Relaxed structures: Fm-3m Ir(111) on Fm-3m ZrC(100)

9 cells of Ir(111) on 5 of ZrC(100), with [1-21] along [001]; the film is strained by +0.2% and −3.5% in the plane and +0.9% along its normal. The learned potential PET-MAD placed the film on the substrate, for up to three pairs of terminations. DFT then relaxed up to 6 Å on each side of the interface, with the rest of the substrate held and the rest of the film rigid, and the same atoms of each slab alone.

The interface (C25Ir54Zr25), relaxed in r2SCAN+rVV10:
104
Lattice="3.3272 3.3272 0 -9.9815 6.6543 0 0 0 36" pbc="T T F"
C -1.665 1.66 6.546
C -4.992 4.987 6.546
C -1.665 4.987 6.546
C -8.319 8.315 6.546
C -4.992 8.315 6.546
Zr -3.33 3.326 6.622
Zr -0.003 3.326 6.622
Zr 3.324 3.326 6.622
Zr -6.657 6.654 6.622
Zr -3.33 6.653 6.622
Zr -1.665 1.665 8.915
Zr 1.662 1.665 8.915
C -3.33 3.325 8.877
C -0.003 3.325 8.877
C 3.324 3.325 8.877
Zr -4.992 4.992 8.915
Zr -1.665 4.992 8.915
C -6.658 6.652 8.877
C -3.33 6.652 8.877
Zr -4.992 8.319 8.915
Zr 0 0 11.235
C -1.664 1.664 11.235
C 1.664 1.664 11.235
Zr -3.327 3.327 11.235
Zr 0 3.327 11.235
C -4.991 4.991 11.235
C -1.664 4.991 11.235
Zr -6.654 6.654 11.235
Zr -3.327 6.654 11.235
C -4.991 8.318 11.235
C -0.011 0.019 13.569
Zr -1.665 1.669 13.581
Zr 1.661 1.673 13.597
C -3.324 3.331 13.551
C 0.005 3.331 13.586
Zr -4.985 4.989 13.58
Zr -1.661 4.993 13.583
C -6.636 6.643 13.569
C -3.324 6.66 13.585
Zr -4.982 8.315 13.597
Zr -3.324 3.332 15.842
Zr -0.006 0.016 15.862
Zr -0.03 3.358 15.915
C -1.654 5.001 15.882
Zr -6.638 6.646 15.861
Zr -3.297 6.625 15.914
C -8.301 8.318 15.886
C -4.99 8.333 15.887
C -1.689 1.713 15.991
C -4.942 4.966 15.991
Ir -7.972 8.032 17.899
Ir -5.276 8.662 17.902
Ir -1.624 5.026 17.98
Ir -2.258 2.356 18.149
Ir -4.297 4.396 18.152
Ir -0.474 0.53 18.519
Ir -6.125 6.178 18.517
Ir 0.248 3.174 18.552
Ir -3.474 6.896 18.551
Ir -3.874 2.773 20.419
Ir -1.316 3.508 20.582
Ir -3.14 5.333 20.583
Ir -7.573 6.472 20.627
Ir -6.83 9.053 20.625
Ir 0.572 1.644 20.664
Ir 1.295 4.252 20.668
Ir -5.722 4.613 20.668
Ir -5.004 7.219 20.663
Ir -0.942 2.023 22.848
Ir -2.789 3.862 22.826
Ir -0.203 4.617 22.829
Ir -4.627 5.708 22.847
Ir -2.035 6.446 22.829
Ir 1.649 2.758 22.857
Ir -7.219 4.973 22.86
Ir -9.066 6.827 22.858
Ir -6.479 7.567 22.858
Ir -0.579 0.528 25.084
Ir -2.428 2.376 25.084
Ir 0.16 3.115 25.084
Ir -4.276 4.225 25.084
Ir -1.688 4.964 25.084
Ir -6.125 6.073 25.084
Ir -3.537 6.812 25.084
Ir -7.973 7.921 25.084
Ir -5.385 8.661 25.084
Ir 0.518 1.621 27.299
Ir -3.919 2.731 27.299
Ir -1.331 3.47 27.299
Ir 1.257 4.209 27.299
Ir -5.767 4.579 27.299
Ir -3.179 5.318 27.299
Ir -7.615 6.427 27.299
Ir -5.027 7.167 27.299
Ir -6.876 9.015 27.299
Ir -0.973 1.976 29.488
Ir 1.615 2.716 29.488
Ir -2.822 3.825 29.488
Ir -0.234 4.564 29.488
Ir -7.258 4.934 29.488
Ir -4.67 5.673 29.488
Ir -2.082 6.413 29.488
Ir -9.106 6.782 29.488
Ir -6.518 7.522 29.488

The strained slab of Fm-3m Ir(111) alone (Ir54), relaxed in r2SCAN+rVV10:
54
Lattice="3.3272 3.3272 0 -9.9815 6.6543 0 0 0 25.6" pbc="T T F"
Ir -0.466 0.642 7.263
Ir -2.314 2.491 7.263
Ir 0.273 3.23 7.263
Ir -4.163 4.339 7.263
Ir -1.575 5.079 7.263
Ir -6.011 6.188 7.263
Ir -3.423 6.927 7.263
Ir -7.86 8.036 7.263
Ir -5.272 8.775 7.263
Ir 0.623 1.735 9.459
Ir -3.814 2.845 9.46
Ir -1.226 3.584 9.46
Ir 1.362 4.323 9.459
Ir -5.662 4.693 9.459
Ir -3.074 5.432 9.46
Ir -7.51 6.542 9.46
Ir -4.923 7.281 9.459
Ir -6.771 9.129 9.46
Ir -0.869 2.099 11.678
Ir 1.719 2.838 11.678
Ir -2.717 3.947 11.678
Ir -0.129 4.686 11.678
Ir -7.153 5.056 11.678
Ir -4.566 5.796 11.678
Ir -1.978 6.535 11.678
Ir -9.002 6.905 11.678
Ir -6.414 7.644 11.678
Ir -0.502 0.61 13.924
Ir -2.351 2.458 13.924
Ir 0.237 3.198 13.924
Ir -4.199 4.307 13.924
Ir -1.611 5.046 13.924
Ir -6.047 6.155 13.924
Ir -3.46 6.895 13.924
Ir -7.896 8.004 13.924
Ir -5.308 8.743 13.924
Ir 0.595 1.704 16.14
Ir -3.841 2.813 16.14
Ir -1.254 3.552 16.14
Ir 1.334 4.291 16.14
Ir -5.69 4.661 16.14
Ir -3.102 5.401 16.14
Ir -7.538 6.51 16.14
Ir -4.95 7.249 16.14
Ir -6.799 9.097 16.14
Ir -0.896 2.059 18.328
Ir 1.692 2.798 18.328
Ir -2.744 3.907 18.328
Ir -0.157 4.647 18.328
Ir -7.181 5.016 18.328
Ir -4.593 5.756 18.328
Ir -2.005 6.495 18.328
Ir -9.029 6.865 18.328
Ir -6.441 7.604 18.328
